Relaxed surfaces of FeCo3Si4Ce4 (P-42m)

Miller indices refer to the conventional cell with roughly a = 5.6 Å, c = 6.8 Å. A slab's termination, or an adsorbate's site, needn't be the most stable one. Unless it was free, the lattice is the bulk crystal's, which may come from another functional.

A (001) slab with N added as an adsorbate (Ce8Co6Fe2NSi8, net moment 4 μB), relaxed in RPBE with the first 16 atoms held:
25
Lattice="5.6913 0 0 0 5.6913 0 0 0 27.0057" pbc="T T F"
Ce 1.417 1.417 6.609
Ce 4.274 4.274 6.609
Si 4.267 1.424 7.54
Si 1.424 4.267 7.54
Fe 0 0 8.729
Co 2.846 0 8.737
Co 0 2.846 8.737
Co 2.846 2.846 8.742
Si 1.418 1.418 9.972
Si 4.273 4.273 9.972
Ce 4.268 1.423 10.984
Ce 1.423 4.268 10.984
Ce 1.423 1.423 13.522
Ce 4.268 4.268 13.522
Si 4.273 1.418 14.534
Si 1.418 4.273 14.534
Co 2.871 5.667 15.696
Fe 5.686 5.679 15.75
Co 2.852 2.849 15.761
Co 5.687 2.851 15.779
Si 1.387 1.447 16.893
Si 4.277 4.268 16.992
Ce 4.082 1.397 18.027
Ce 1.441 4.461 18.018
N 1.852 1.005 18.576
